Relaxed surfaces of LiVO3 (C2/c)

Miller indices refer to the conventional cell with roughly a = 10.4 Å, b = 9.9 Å, c = 5.6 Å, beta = 115.5°. A slab's termination, or an adsorbate's site, needn't be the most stable one. Unless it was free, the lattice is the bulk crystal's, which may come from another functional.

A (100) slab (12 Li, 36 O and 12 V atoms), relaxed in r2SCAN with the first 24 atoms held:
60
Lattice="5.5792 0 0 0 9.8546 0 0 0 28.5926" pbc="T T F"
Li 0.24 1.503 11.958
Li 3.03 1.95 11.958
Li 0.24 7.905 11.958
Li 3.03 8.351 11.958
O 1.508 2.59 13.077
O 4.297 7.265 13.077
O 4.283 1.023 13.156
O 1.493 8.832 13.156
O 5.13 4.581 13.29
O 2.34 5.274 13.29
V 1.162 4.04 13.789
V 3.952 5.814 13.789
V 4.32 0.887 14.804
V 1.531 8.968 14.804
O 0.353 0.347 15.302
O 3.142 9.508 15.302
O 1.2 3.905 15.436
O 3.99 5.95 15.436
O 3.975 2.338 15.515
O 1.185 7.517 15.515
Li 2.453 2.977 16.635
Li 5.242 3.424 16.635
Li 2.453 6.43 16.635
Li 5.242 6.877 16.635
O 2.378 2.058 8.443
O 5.167 7.796 8.443
Li 4.282 2.291 8.544
Li 1.492 7.564 8.544
O 5.46 0.646 8.651
O 5.013 4.003 8.657
O 2.223 5.852 8.657
O 2.67 9.208 8.651
V 1.646 0.787 9.123
V 4.435 9.068 9.123
V 5.053 4.105 10.271
V 2.263 5.749 10.271
O 1.754 0.937 10.765
O 4.55 2.595 10.811
O 1.139 4.461 10.787
O 3.928 5.393 10.787
O 1.76 7.26 10.811
O 4.544 8.917 10.765
O 4.513 0.385 17.805
O 0.939 2.338 17.799
O 3.696 3.919 17.81
O 0.906 5.935 17.81
O 3.729 7.516 17.799
O 1.724 9.469 17.805
V 0.56 0.837 18.353
V 3.349 9.017 18.353
V 3.679 4.013 19.472
V 0.889 5.841 19.472
O 0.535 0.736 20.014
O 5.154 4.795 20.034
O 2.364 5.059 20.034
O 3.325 9.119 20.014
O 3.557 2.517 20.137
O 0.767 7.338 20.137
Li 4.263 0.892 20.551
Li 1.473 8.963 20.551

A (110) slab (8 Li, 24 O and 8 V atoms), relaxed in r2SCAN with the first 14 atoms held:
40
Lattice="5.5792 0 0 2.2124 6.7939 0 0 0 27.7986" pbc="T T F"
O 5.13 3.533 11.712
O 3.99 6.004 12.326
V 1.162 3.485 12.446
Li 3.03 0.708 12.557
Li 0.24 0.384 12.864
O 1.508 1.943 12.929
O 6.779 4.521 13.734
O 4.283 0.861 14.065
O 3.975 3.439 14.87
Li 5.242 4.998 14.934
Li 2.453 4.673 15.242
V 4.32 1.897 15.353
O 3.705 6.172 15.473
O 5.932 1.848 16.086
O 1.937 0.911 7.532
O 1.672 3.575 8.025
Li 3.382 6.061 8.186
V 2.102 2.107 8.629
O 7.22 6.458 8.846
Li 6.211 4.872 8.927
O 3.781 2.145 9.283
O 4.409 5.301 9.697
V 4.941 0.961 9.88
O 0.973 1.681 9.969
O 2.337 4.066 11.221
V 3.964 4.775 11.213
O 4.52 0.417 11.384
O 6.542 4.965 16.415
V 1.519 0.606 16.585
O 3.146 1.315 16.578
O 4.509 3.701 17.829
V 6.121 4.421 17.919
O 1.074 0.081 18.102
O 1.702 3.236 18.515
Li 4.851 0.509 18.872
O 6.054 5.718 18.952
V 3.38 3.275 19.17
Li 4.313 6.115 19.612
O 3.811 1.807 19.774
O 3.546 4.471 20.267

A (100) slab (12 Li, 36 O and 12 V atoms), relaxed in r2SCAN with the first 36 atoms held:
60
Lattice="5.5792 0 0 0 9.8546 0 0 0 31.0304" pbc="T T F"
O 2.085 2.338 11.958
O 4.86 3.905 12.037
O 2.07 5.95 12.037
O 4.874 7.517 11.958
O 0.128 0.347 12.17
O 2.918 9.508 12.17
V 1.739 0.887 12.669
V 4.529 8.968 12.669
V 4.898 4.04 13.684
V 2.108 5.814 13.684
O 0.93 4.581 14.182
O 3.72 5.274 14.182
O 1.777 1.023 14.316
O 4.567 8.832 14.316
O 4.552 2.59 14.395
O 1.763 7.265 14.395
Li 0.24 1.503 15.515
Li 3.03 1.95 15.515
Li 0.24 7.905 15.515
Li 3.03 8.351 15.515
O 1.508 2.59 16.635
O 4.297 7.265 16.635
O 4.283 1.023 16.714
O 1.493 8.832 16.714
O 5.13 4.581 16.848
O 2.34 5.274 16.848
V 1.162 4.04 17.346
V 3.952 5.814 17.346
V 4.32 0.887 18.362
V 1.531 8.968 18.362
O 0.353 0.347 18.86
O 3.142 9.508 18.86
O 1.2 3.905 18.994
O 3.99 5.95 18.994
O 3.975 2.338 19.073
O 1.185 7.517 19.073
O 4.565 4.521 7.585
O 1.775 5.333 7.585
O 2.534 2.645 7.821
O 5.323 7.21 7.821
V 2.944 4.135 8.186
V 0.154 5.719 8.186
O 2.973 4.264 9.915
O 0.184 5.591 9.915
Li 3.614 2.855 10.934
Li 1.291 4.328 10.886
Li 4.08 5.527 10.886
Li 0.824 7 10.934
Li 2.446 2.855 20.096
Li 4.769 4.328 20.145
Li 1.98 5.527 20.145
Li 5.235 7 20.096
O 3.087 4.264 21.116
O 0.297 5.591 21.116
V 3.116 4.135 22.845
V 0.326 5.719 22.845
O 3.526 2.645 23.21
O 0.736 7.21 23.21
O 1.495 4.521 23.446
O 4.285 5.333 23.446

A (001) slab (12 Li, 36 O and 12 V atoms), relaxed in r2SCAN with the first 26 atoms held:
60
Lattice="7.1451 0 0 -0.3493 7.1365 0 0 0 29.5552" pbc="T T F"
O 3.141 2.4 11.615
O 5.585 5.061 11.662
O 5.523 1.066 12.188
O 0.689 6.627 12.323
O 0.626 2.632 12.85
O 3.07 5.293 12.897
V 6.412 1.923 13.466
Li 2.501 2.347 13.517
Li 4.882 4.847 13.517
V 1.886 6.233 13.567
O 5.416 3.059 14.137
O 2.877 0.488 14.184
O 6.865 0.746 14.71
O 1.074 5.302 14.845
O 2.523 2.989 15.419
O 5.062 5.56 15.372
Li 3.057 1.201 16.038
Li 5.438 3.701 16.038
V 5.703 6.952 15.988
V 1.527 4.125 16.089
O 4.869 0.755 16.658
O 0.168 3.416 16.705
O -0.244 6.557 17.232
O 2.416 4.982 17.367
O 2.354 0.987 17.893
O 4.798 3.648 17.94
O 6.253 1.242 7.424
O 3.793 2.626 7.44
O 6.165 4.071 7.664
O 1.197 6.949 7.722
V 5.334 2.697 7.986
Li 2.942 1.062 8.26
V 0.408 0.696 8.474
Li 0.77 4.013 8.494
O 1.224 2.041 9.08
O 5.246 2.55 9.783
O 6.485 6.889 9.82
O 3.753 0.198 10.159
O 0.829 4.597 10.372
V 4.373 1.537 10.924
Li 1.323 2.785 10.978
V -0.18 5.737 11.043
Li 3.788 5.61 11.085
V 0.974 0.311 18.512
Li 4.15 0.438 18.47
Li 6.616 3.263 18.577
V 3.566 4.511 18.631
O -0.035 1.451 19.183
O 4.186 5.85 19.396
O 1.105 6.295 19.736
O 2.693 3.498 19.772
O 6.715 4.007 20.475
Li 0.024 2.035 21.061
V 0.386 5.352 21.081
Li 4.997 4.985 21.295
V 2.605 3.351 21.569
O 6.393 6.235 21.833
O 1.774 1.977 21.891
O 4.146 3.422 22.115
O 1.686 4.806 22.132

A (310) slab (16 Li, 48 O and 16 V atoms), relaxed in r2SCAN with the first 36 atoms held:
80
Lattice="5.5792 0 0 2.2124 15.5043 0 0 0 27.7562" pbc="T T F"
O 4.567 10.881 11.557
Li 3.03 14.077 11.803
V 2.108 7.813 11.865
Li 5.82 13.651 11.938
O 5.707 2.144 12.071
O 1.763 9.411 12.105
O 2.918 1.483 12.28
V 1.739 2.809 12.383
V 4.898 6.122 12.4
O 3.72 7.448 12.503
O 6.509 6.787 12.712
O 7.087 15.025 12.678
Li 3.03 10.785 12.845
V 4.529 1.118 12.918
Li 5.82 10.359 12.98
O 4.283 13.554 13.226
O 4.552 4.953 13.516
O 7.072 11.604 13.843
O 1.777 3.436 13.913
O 4.297 10.087 14.241
O 4.567 1.486 14.53
Li 3.03 4.682 14.776
V 4.32 13.922 14.838
Li 5.82 4.255 14.911
O 2.34 8.253 15.044
O 1.763 0.016 15.078
O 5.13 7.592 15.253
V 3.952 8.918 15.356
V 7.11 12.231 15.373
O 5.932 13.557 15.476
O 1.508 5.629 15.651
O 3.142 12.896 15.685
Li 3.03 1.389 15.818
V 1.162 7.227 15.891
Li 0.24 0.963 15.953
O 4.283 4.159 16.199
O 5.434 1.577 6.87
V 5.156 1.21 8.389
O 3.625 0.282 8.536
O 3.249 13.52 8.537
O 6.081 13.345 8.627
O 1.165 0.621 9.111
V 4.463 14.621 9.066
O 4.664 2.609 9.22
O 3.179 10.993 9.178
Li 2.8 1.899 9.318
O 6.248 10.907 9.301
V 7.338 12.459 9.28
Li 1.915 9.491 9.523
Li 4.012 7.043 9.796
O 4.658 8.774 9.827
V 4.645 10.432 9.943
O 2.136 7.563 10.233
Li 5.471 3.77 10.411
O 4.598 14.357 10.667
O 4.807 5.543 10.849
O 7.365 12.887 10.863
O 1.906 3.882 11.158
O 6.943 11.158 16.598
O 1.485 2.153 16.893
O 4.043 9.497 16.907
O 4.251 0.683 17.089
Li 3.378 11.27 17.346
O 1.134 7.477 17.523
V 4.204 4.608 17.813
O 4.191 6.266 17.929
Li 4.837 7.997 17.96
Li 1.355 5.549 18.233
Li 6.05 13.141 18.439
V 1.512 2.581 18.476
O 2.602 4.133 18.455
O 4.186 12.431 18.536
O 5.67 4.048 18.578
O 2.105 14.419 18.645
V 4.387 0.419 18.69
O 2.769 1.695 19.129
O 5.6 1.52 19.219
O 5.225 14.758 19.22
V 3.693 13.83 19.367
O 3.416 13.463 20.887
